Relaxed crystal structures

NdCoAsH (P4/nmm), relaxed in r2SCAN:
{"group": "P4/nmm", "origin": 2, "cell": {"a": 4.001, "c": 7.606}, "sites": [["Nd", "2c", 0.25, 0.25, 0.3249], ["Co", "2a", 0.75, 0.25, 0], ["As", "2c", 0.25, 0.25, 0.8408], ["H", "2b", 0.75, 0.25, 0.5]]}

NdCoGaH (P4/nmm), relaxed in r2SCAN:
{"group": "P4/nmm", "origin": 2, "cell": {"a": 4.101, "c": 7.538}, "sites": [["Nd", "2c", 0.25, 0.25, 0.3309], ["Co", "2a", 0.75, 0.25, 0], ["Ga", "2c", 0.25, 0.25, 0.8401], ["H", "2b", 0.75, 0.25, 0.5]]}

PrCoSbH (P4/nmm), relaxed in r2SCAN:
{"group": "P4/nmm", "origin": 2, "cell": {"a": 4.283, "c": 7.63}, "sites": [["Pr", "2c", 0.25, 0.25, 0.3346], ["Co", "2a", 0.75, 0.25, 0], ["Sb", "2c", 0.25, 0.25, 0.826], ["H", "2b", 0.75, 0.25, 0.5]]}

CaCoAsH (P4/nmm), relaxed in r2SCAN:
{"group": "P4/nmm", "origin": 2, "cell": {"a": 3.873, "c": 7.921}, "sites": [["Ca", "2c", 0.25, 0.25, 0.3459], ["Co", "2a", 0.75, 0.25, 0], ["As", "2c", 0.25, 0.25, 0.8398], ["H", "2b", 0.75, 0.25, 0.5]]}

SrCoAsH (P4/nmm), relaxed in r2SCAN:
{"group": "P4/nmm", "origin": 2, "cell": {"a": 4.007, "c": 8.45}, "sites": [["Sr", "2c", 0.25, 0.25, 0.3345], ["Co", "2a", 0.75, 0.25, 0], ["As", "2c", 0.25, 0.25, 0.862], ["H", "2b", 0.75, 0.25, 0.5]]}

LaNiAsH (P4/nmm), relaxed in r2SCAN:
{"group": "P4/nmm", "origin": 2, "cell": {"a": 4.101, "c": 7.704}, "sites": [["La", "2c", 0.25, 0.25, 0.3207], ["Ni", "2a", 0.75, 0.25, 0], ["As", "2c", 0.25, 0.25, 0.8439], ["H", "2b", 0.75, 0.25, 0.5]]}

LaCoAsH (P4/nmm), relaxed in r2SCAN:
{"group": "P4/nmm", "origin": 2, "cell": {"a": 4.079, "c": 7.798}, "sites": [["La", "2c", 0.25, 0.25, 0.3199], ["Co", "2a", 0.75, 0.25, 0], ["As", "2c", 0.25, 0.25, 0.8453], ["H", "2b", 0.75, 0.25, 0.5]]}

LaNiGeH (P4/nmm), relaxed in r2SCAN:
{"group": "P4/nmm", "origin": 2, "cell": {"a": 4.103, "c": 7.835}, "sites": [["La", "2c", 0.25, 0.25, 0.3242], ["Ni", "2a", 0.75, 0.25, 0], ["Ge", "2c", 0.25, 0.25, 0.8495], ["H", "2b", 0.75, 0.25, 0.5]]}
